Relaxed structures: Fm-3m Au(111) on I4/mcm TlInSe2(110)

16 cells of Au(111) on 3 of TlInSe2(110), with [1-10] along [1-10]; the film is strained by +2.3% and −1.9% in the plane and −0.3% along its normal. The learned potential PET-MAD placed the film on the substrate, for up to three pairs of terminations. DFT then relaxed up to 6 Å on each side of the interface, with the rest of the substrate held and the rest of the film rigid, and the same atoms of each slab alone.

The interface (Au80In24Se48Tl24), relaxed in r2SCAN+rVV10:
176
Lattice="-9.7794 5.8835 0 -0.4198 -11.767 0 0 0 48" pbc="T T F"
Tl -4.439 -7.411 6.993
Tl -7.558 -1.527 6.993
Tl -0.899 -1.527 6.993
Se -5.977 -4.42 7.505
Se -9.097 1.463 7.505
Se -2.438 1.463 7.505
In -1.911 -8.897 9.478
Se -6.04 -8.302 9.517
Se -2.818 -6.419 9.501
In -6.948 -5.819 9.474
In -0.289 -5.819 9.474
In -5.031 -3.014 9.478
Se -9.16 -2.418 9.517
Se -2.5 -2.418 9.517
Se -5.938 -0.535 9.501
In -3.409 0.064 9.474
In -8.151 2.87 9.478
Se -9.058 5.348 9.501
Se -5.988 -4.419 11.474
Se -9.108 1.464 11.474
Se -2.449 1.464 11.474
Tl -4.425 -7.354 12.37
Tl -9.314 -4.413 12.37
Tl -2.655 -4.413 12.37
Tl -7.544 -1.471 12.37
Tl -0.885 -1.471 12.37
Tl -5.775 1.471 12.37
Se -1.095 -7.354 13.242
Se -4.215 -1.471 13.242
Se -7.335 4.413 13.242
In -1.98 -8.825 15.223
In -6.869 -5.884 15.223
In -0.21 -5.884 15.223
Se -4.287 -5.434 15.223
Se -7.682 -3.391 15.223
Se -1.023 -3.391 15.223
In -5.1 -2.942 15.223
In -3.33 0 15.223
Se -7.407 0.449 15.223
Se -0.747 0.449 15.223
Se -4.143 2.492 15.223
In -8.22 2.942 15.223
Se -1.095 -7.354 17.205
Se -4.215 -1.471 17.205
Se -7.335 4.413 17.205
Tl -4.425 -7.354 18.077
Tl -9.314 -4.413 18.077
Tl -2.655 -4.413 18.077
Tl -7.544 -1.471 18.077
Tl -0.885 -1.471 18.077
Tl -5.775 1.471 18.077
Se -5.984 -4.413 18.948
Se -9.104 1.471 18.948
Se -2.445 1.471 18.948
In -1.98 -8.825 20.93
Se -2.793 -6.333 20.93
In -6.869 -5.884 20.93
In -0.21 -5.884 20.93
In -5.1 -2.942 20.93
Se -9.176 -2.492 20.93
Se -2.517 -2.492 20.93
Se -5.913 -0.449 20.93
In -3.33 0 20.93
In -8.22 2.942 20.93
Se -5.637 3.391 20.93
Se -9.033 5.434 20.93
Se -5.984 -4.413 22.911
Se -9.104 1.471 22.911
Se -2.445 1.471 22.911
Tl -4.425 -7.354 23.783
Tl -9.314 -4.413 23.783
Tl -2.655 -4.413 23.783
Tl -7.544 -1.471 23.783
Tl -0.885 -1.471 23.783
Tl -5.775 1.471 23.783
Se -1.076 -7.338 24.648
Se -7.747 -7.354 24.675
Se -4.254 -1.5 24.655
Se -1.183 -11.29 26.515
In -2.025 -8.771 26.618
Se -1.021 -3.458 26.605
In -3.312 -0.037 26.599
Se -4.154 2.466 26.564
In -8.251 2.956 26.648
In -6.816 -5.92 26.671
Se -4.274 -5.369 26.652
Se -7.736 -3.455 26.691
In -5.204 -2.894 26.674
In -9.914 -0.073 26.68
Se -7.372 0.479 26.665
Se -1.126 -7.4 28.636
Se -4.175 -1.439 28.621
Se -7.346 4.395 28.648
Tl -9.56 -4.693 29.026
Tl -2.612 -4.291 29.041
Tl -5.62 1.582 29.06
Au -1.709 -8.269 31.446
Au -3.906 -0.927 31.439
Au -1.394 0.559 31.433
Au -4.159 -6.807 31.47
Au -6.569 -5.31 31.477
Au -1.55 -5.33 31.547
Au -4.084 -3.892 31.537
Au -6.477 -2.388 31.461
Au -1.447 -2.361 31.474
Au -8.912 -0.906 31.461
Au -8.83 2.01 31.462
Au -3.776 2.053 31.452
Au -6.244 3.518 31.5
Au -8.735 4.929 31.492
Au -8.967 -3.798 31.598
Au -6.433 0.491 31.56
Au -2.256 -0.87 33.846
Au -4.688 0.602 33.842
Au -2.556 -9.701 33.854
Au -5.014 -8.242 33.866
Au -2.472 -6.756 33.856
Au -7.467 -6.744 33.854
Au -9.913 -5.296 33.864
Au -4.902 -5.306 33.888
Au -7.332 -3.822 33.894
Au -2.362 -3.795 33.871
Au -9.818 -2.332 33.867
Au -4.792 -2.324 33.852
Au -7.25 -0.895 33.888
Au -9.685 0.599 33.879
Au -7.142 2.084 33.865
Au -9.587 3.531 33.873
Au -0.886 -9.676 36.201
Au -3.33 -8.205 36.201
Au -5.775 -6.734 36.201
Au -0.781 -6.734 36.201
Au -8.22 -5.263 36.201
Au -3.226 -5.263 36.201
Au -5.67 -3.792 36.201
Au -0.676 -3.792 36.201
Au -8.115 -2.321 36.201
Au -3.121 -2.321 36.201
Au -5.565 -0.85 36.201
Au -0.571 -0.85 36.201
Au -8.01 0.62 36.201
Au -3.016 0.62 36.201
Au -5.461 2.091 36.201
Au -7.905 3.562 36.201
Au -1.658 -8.2 38.563
Au -4.103 -6.73 38.563
Au -6.548 -5.259 38.563
Au -1.553 -5.259 38.563
Au -8.992 -3.788 38.563
Au -3.998 -3.788 38.563
Au -6.443 -2.317 38.563
Au -1.448 -2.317 38.563
Au -8.887 -0.846 38.563
Au -3.893 -0.846 38.563
Au -6.338 0.625 38.563
Au -1.343 0.625 38.563
Au -8.783 2.096 38.563
Au -3.788 2.096 38.563
Au -6.233 3.566 38.563
Au -8.678 5.037 38.563
Au -2.535 -9.662 40.981
Au -4.98 -8.191 40.981
Au -7.425 -6.72 40.981
Au -2.431 -6.72 40.981
Au -9.87 -5.249 40.981
Au -4.875 -5.249 40.981
Au -7.32 -3.779 40.981
Au -2.326 -3.779 40.981
Au -9.765 -2.308 40.981
Au -4.771 -2.308 40.981
Au -7.215 -0.837 40.981
Au -2.221 -0.837 40.981
Au -9.66 0.634 40.981
Au -4.666 0.634 40.981
Au -7.11 2.105 40.981
Au -9.555 3.576 40.981

The strained slab of Fm-3m Au(111) alone (Au80), relaxed in r2SCAN+rVV10:
80
Lattice="-9.7794 5.8835 0 -0.4198 -11.767 0 0 0 23.04" pbc="T T F"
Au -1.681 -8.295 6.817
Au -4.126 -6.824 6.817
Au -6.571 -5.353 6.817
Au -1.577 -5.353 6.818
Au -9.015 -3.882 6.817
Au -4.022 -3.882 6.818
Au -6.466 -2.411 6.817
Au -1.471 -2.411 6.817
Au -8.912 -0.94 6.817
Au -3.916 -0.94 6.817
Au -6.361 0.53 6.817
Au -1.366 0.53 6.817
Au -8.806 2.001 6.817
Au -3.811 2.001 6.817
Au -6.256 3.471 6.817
Au -8.7 4.943 6.817
Au -2.555 -9.717 9.194
Au -5 -8.247 9.194
Au -7.445 -6.776 9.194
Au -2.451 -6.775 9.193
Au -9.89 -5.305 9.193
Au -4.896 -5.305 9.194
Au -7.34 -3.834 9.193
Au -2.346 -3.833 9.193
Au -9.786 -2.363 9.194
Au -4.791 -2.362 9.194
Au -7.236 -0.892 9.194
Au -2.241 -0.892 9.194
Au -9.681 0.579 9.194
Au -4.686 0.579 9.193
Au -7.131 2.05 9.194
Au -9.575 3.521 9.194
Au -0.88 -9.686 11.527
Au -3.325 -8.216 11.527
Au -5.77 -6.745 11.527
Au -0.775 -6.745 11.527
Au -8.215 -5.274 11.527
Au -3.22 -5.274 11.527
Au -5.665 -3.803 11.527
Au -0.67 -3.803 11.527
Au -8.11 -2.332 11.527
Au -3.115 -2.332 11.527
Au -5.56 -0.861 11.527
Au -0.565 -0.861 11.527
Au -8.005 0.61 11.527
Au -3.01 0.61 11.527
Au -5.455 2.081 11.527
Au -7.9 3.551 11.527
Au -1.652 -8.211 13.888
Au -4.097 -6.74 13.888
Au -6.542 -5.27 13.888
Au -1.547 -5.27 13.888
Au -8.987 -3.799 13.888
Au -3.992 -3.799 13.888
Au -6.437 -2.328 13.888
Au -1.442 -2.328 13.888
Au -8.882 -0.857 13.888
Au -3.887 -0.857 13.888
Au -6.332 0.614 13.888
Au -1.337 0.614 13.888
Au -8.777 2.085 13.888
Au -3.782 2.085 13.888
Au -6.227 3.556 13.888
Au -8.672 5.027 13.888
Au -2.53 -9.673 16.307
Au -4.975 -8.202 16.307
Au -7.42 -6.731 16.307
Au -2.425 -6.731 16.307
Au -9.865 -5.26 16.307
Au -4.87 -5.26 16.307
Au -7.315 -3.789 16.307
Au -2.32 -3.789 16.307
Au -9.76 -2.318 16.307
Au -4.765 -2.318 16.307
Au -7.21 -0.847 16.307
Au -2.215 -0.847 16.307
Au -9.655 0.623 16.307
Au -4.66 0.623 16.307
Au -7.105 2.094 16.307
Au -9.55 3.565 16.307
